Relaxed surfaces of HfNa2Te3 (R-3)

Miller indices refer to the conventional cell with roughly a = 7.4 Å, c = 22.5 Å. A slab's termination, or an adsorbate's site, needn't be the most stable one. Unless it was free, the lattice is the bulk crystal's, which may come from another functional.

A (2-1-13) slab (12 Hf, 24 Na and 36 Te atoms), relaxed in r2SCAN+rVV10:
72
Lattice="8.5821 0 0 -2.2502 24.7388 0 0 0 25.0559" pbc="T T F"
Na 1.359 4.206 7.739
Na 5.564 20.413 7.824
Na 3.323 12.281 8.178
Te 0.738 23.656 8.483
Te 4.161 3.607 8.606
Te -1.286 15.971 8.589
Te 6.138 11.391 8.669
Te 5.128 7.513 8.907
Te -0.26 19.801 8.923
Na 5.492 0.773 9.037
Te 0.182 6.599 9.195
Te 3.304 18.883 9.171
Na -0.017 13.241 9.316
Te 7.986 2.638 9.612
Hf 6.333 5.026 9.594
Hf 7.376 9.1 9.64
Hf 0.891 17.256 9.598
Hf 1.991 21.482 9.571
Te 4.564 22.753 9.635
Te 1.358 10.401 9.722
Te 2.611 14.938 9.714
Na 2.383 1.446 10.433
Na 3.006 5.854 10.602
Na 5.614 14.024 10.613
Na 6.119 18.074 10.609
Na -1.116 22.388 10.632
Na 4.288 9.954 10.782
Te 5.093 0.887 12.305
Te 5.927 4.959 12.292
Te 0.492 17.287 12.315
Te 1.636 21.718 12.284
Te 7.05 9.327 12.358
Hf 7.512 2.428 12.465
Na 0 6.59 12.528
Te -0.342 13.235 12.464
Na 3.166 18.959 12.528
Hf 4.244 23.118 12.495
Hf 1.07 10.752 12.591
Hf 2.088 14.801 12.561
Te -1.908 24.683 12.592
Te 1.532 3.853 12.698
Te 5.84 20.631 12.741
Te 2.655 8.22 12.764
Te 3.489 12.293 12.751
Te 4.696 16.201 12.771
Na 4.295 3.225 14.274
Na -1.135 15.531 14.424
Na 0.213 19.845 14.447
Na 0.718 23.894 14.443
Na 5.576 7.326 14.454
Na 6.199 11.734 14.623
Te 7.224 2.779 15.334
Te 3.721 22.981 15.342
Hf 1.206 4.08 15.416
Te 0.597 10.541 15.444
Te 1.768 15.165 15.421
Hf 2.25 8.153 15.462
Hf 4.341 16.436 15.485
Hf 5.441 20.663 15.458
Na -2.233 24.677 15.74
Te -0.182 6.581 15.861
Te 3.028 19.035 15.885
Na 3.091 12.407 16.019
Te 3.454 5.667 16.149
Te 6.592 18.118 16.133
Te 2.444 1.789 16.387
Te 4.421 9.573 16.45
Te -0.965 21.947 16.467
Te 5.594 14.263 16.573
Na 5.259 0.899 16.878
Na 0.768 17.506 17.231
Na 7.224 8.974 17.317

A (2-1-13) slab with CO added as an adsorbate (1 C, 12 Hf, 24 Na, 1 O and 36 Te atoms), relaxed in r2SCAN+rVV10 with the first 39 atoms held:
74
Lattice="8.5821 0 0 -2.2502 24.7388 0 0 0 25.0559" pbc="T T F"
Na 1.359 4.206 6.489
Na 5.564 20.413 6.574
Na 3.323 12.281 6.928
Te 0.738 23.656 7.233
Te -1.286 15.971 7.339
Te 4.161 3.607 7.356
Te 6.138 11.391 7.419
Te 5.128 7.513 7.657
Te -0.26 19.801 7.673
Na 5.492 0.773 7.787
Te 0.182 6.599 7.945
Te 3.304 18.883 7.921
Na -0.017 13.241 8.066
Hf 6.333 5.026 8.344
Hf 0.891 17.256 8.348
Hf 1.991 21.482 8.321
Te 7.986 2.638 8.362
Hf 7.376 9.1 8.39
Te 4.564 22.753 8.385
Te 1.358 10.401 8.472
Te 2.611 14.938 8.464
Na 2.383 1.446 9.183
Na 3.006 5.854 9.352
Na 5.614 14.024 9.363
Na 6.119 18.074 9.359
Na -1.116 22.388 9.382
Na 4.288 9.954 9.532
Te 5.927 4.959 11.042
Te 1.636 21.718 11.034
Te 5.093 0.887 11.055
Te 7.05 9.327 11.108
Te 0.492 17.287 11.065
Hf 7.512 2.428 11.215
Te -0.342 13.235 11.214
Hf 4.244 23.118 11.245
Na 0 6.59 11.278
Hf 1.07 10.752 11.341
Hf 2.088 14.801 11.311
Na 3.166 18.959 11.278
Te -1.908 24.686 11.345
Te 1.538 3.855 11.457
Te 2.636 8.226 11.5
Te 3.485 12.297 11.504
Te 4.696 16.204 11.52
Te 5.841 20.634 11.49
Na 4.289 3.251 13.039
Na 5.481 7.343 13.156
Na -1.133 15.536 13.171
Na 0.215 19.846 13.197
Na 0.721 23.896 13.19
Na 6.2 11.76 13.351
Te 7.206 2.764 14.092
Te 3.721 22.983 14.09
Hf 1.171 4.072 14.168
Te 0.576 10.585 14.218
Te 1.769 15.173 14.17
Hf 4.342 16.441 14.233
Hf 5.443 20.665 14.207
Hf 2.215 8.199 14.264
Te -0.248 6.557 14.51
Na -2.23 24.677 14.494
Te 3.029 19.041 14.635
Na 3.095 12.424 14.781
Te 6.594 18.122 14.883
Te 3.372 5.691 15.032
Te 2.452 1.799 15.13
Te 4.469 9.607 15.158
Te -0.962 21.953 15.215
Te 5.599 14.272 15.322
Na 5.25 0.879 15.646
Na 0.77 17.509 15.983
Na 7.233 8.925 16.076
C 1.84 8.188 16.507
O 1.63 8.21 17.63

A (2-1-13) slab with CO added as an adsorbate (1 C, 12 Hf, 24 Na, 1 O and 36 Te atoms), relaxed in r2SCAN+rVV10 with the first 39 atoms held:
74
Lattice="8.5821 0 0 -2.2502 24.7388 0 0 0 25.0559" pbc="T T F"
Na 1.359 4.206 6.489
Na 5.564 20.413 6.574
Na 3.323 12.281 6.928
Te 0.738 23.656 7.233
Te -1.286 15.971 7.339
Te 4.161 3.607 7.356
Te 6.138 11.391 7.419
Te 5.128 7.513 7.657
Te -0.26 19.801 7.673
Na 5.492 0.773 7.787
Te 0.182 6.599 7.945
Te 3.304 18.883 7.921
Na -0.017 13.241 8.066
Hf 6.333 5.026 8.344
Hf 0.891 17.256 8.348
Hf 1.991 21.482 8.321
Te 7.986 2.638 8.362
Hf 7.376 9.1 8.39
Te 4.564 22.753 8.385
Te 1.358 10.401 8.472
Te 2.611 14.938 8.464
Na 2.383 1.446 9.183
Na 3.006 5.854 9.352
Na 5.614 14.024 9.363
Na 6.119 18.074 9.359
Na -1.116 22.388 9.382
Na 4.288 9.954 9.532
Te 5.927 4.959 11.042
Te 1.636 21.718 11.034
Te 5.093 0.887 11.055
Te 7.05 9.327 11.108
Te 0.492 17.287 11.065
Hf 7.512 2.428 11.215
Te -0.342 13.235 11.214
Hf 4.244 23.118 11.245
Na 0 6.59 11.278
Hf 1.07 10.752 11.341
Hf 2.088 14.801 11.311
Na 3.166 18.959 11.278
Te -1.907 24.683 11.344
Te 1.533 3.852 11.448
Te 2.656 8.22 11.514
Te 3.489 12.292 11.5
Te 4.697 16.197 11.517
Te 5.843 20.631 11.483
Na 4.296 3.225 13.025
Na 5.575 7.327 13.204
Na -1.135 15.531 13.175
Na 0.211 19.831 13.192
Na 0.723 23.893 13.194
Na 6.198 11.736 13.373
Te 7.225 2.777 14.084
Te 3.726 22.979 14.094
Hf 1.208 4.079 14.166
Hf 2.25 8.153 14.211
Te 0.595 10.54 14.193
Te 1.764 15.175 14.17
Hf 4.339 16.433 14.23
Hf 5.442 20.654 14.199
Na -2.227 24.674 14.494
Te -0.181 6.58 14.608
Te 3.028 19.036 14.614
Na 3.086 12.412 14.767
Te 3.454 5.666 14.9
Te 6.588 18.113 14.872
Te 2.446 1.787 15.139
Te 4.419 9.574 15.201
Te -0.959 21.936 15.218
Te 5.592 14.261 15.32
Na 5.262 0.899 15.626
Na 0.753 17.516 16.036
Na 7.222 8.971 16.063
C 1.057 19.548 17.656
O 1.369 20.462 18.233

A (2-1-13) slab with CO added as an adsorbate (1 C, 12 Hf, 24 Na, 1 O and 36 Te atoms), relaxed in r2SCAN+rVV10 with the first 39 atoms held:
74
Lattice="8.5821 0 0 -2.2502 24.7388 0 0 0 25.0559" pbc="T T F"
Na 1.359 4.206 6.489
Na 5.564 20.413 6.574
Na 3.323 12.281 6.928
Te 0.738 23.656 7.233
Te -1.286 15.971 7.339
Te 4.161 3.607 7.356
Te 6.138 11.391 7.419
Te 5.128 7.513 7.657
Te -0.26 19.801 7.673
Na 5.492 0.773 7.787
Te 0.182 6.599 7.945
Te 3.304 18.883 7.921
Na -0.017 13.241 8.066
Hf 6.333 5.026 8.344
Hf 0.891 17.256 8.348
Hf 1.991 21.482 8.321
Te 7.986 2.638 8.362
Hf 7.376 9.1 8.39
Te 4.564 22.753 8.385
Te 1.358 10.401 8.472
Te 2.611 14.938 8.464
Na 2.383 1.446 9.183
Na 3.006 5.854 9.352
Na 5.614 14.024 9.363
Na 6.119 18.074 9.359
Na -1.116 22.388 9.382
Na 4.288 9.954 9.532
Te 5.927 4.959 11.042
Te 1.636 21.718 11.034
Te 5.093 0.887 11.055
Te 7.05 9.327 11.108
Te 0.492 17.287 11.065
Hf 7.512 2.428 11.215
Te -0.342 13.235 11.214
Hf 4.244 23.118 11.245
Na 0 6.59 11.278
Hf 1.07 10.752 11.341
Hf 2.088 14.801 11.311
Na 3.166 18.959 11.278
Te 1.532 3.848 11.45
Te -1.906 24.675 11.351
Te 2.656 8.214 11.514
Te 3.489 12.282 11.487
Te 4.706 16.202 11.526
Te 5.823 20.619 11.485
Na 4.297 3.233 13.026
Na 0.138 19.777 13.046
Na 5.572 7.338 13.201
Na -1.124 15.523 13.231
Na 0.745 23.912 13.184
Na 6.184 11.751 13.371
Te 7.229 2.778 14.082
Te 1.759 15.214 14.13
Te 3.745 22.979 14.105
Hf 1.212 4.087 14.169
Hf 2.247 8.159 14.21
Te 0.588 10.537 14.192
Hf 4.305 16.416 14.237
Hf 5.395 20.599 14.195
Na -2.219 24.689 14.497
Te -0.183 6.578 14.61
Te 2.986 19.032 14.648
Na 3.057 12.442 14.746
Te 3.455 5.666 14.903
Te 6.596 18.106 14.868
Te 2.449 1.783 15.142
Te 4.411 9.579 15.198
Te -0.973 21.926 15.227
Te 5.562 14.256 15.331
Na 5.27 0.917 15.611
Na 7.215 8.979 16.062
Na 0.436 19.397 16.392
C -1.456 19.563 18.16
O 6.148 19.724 18.695
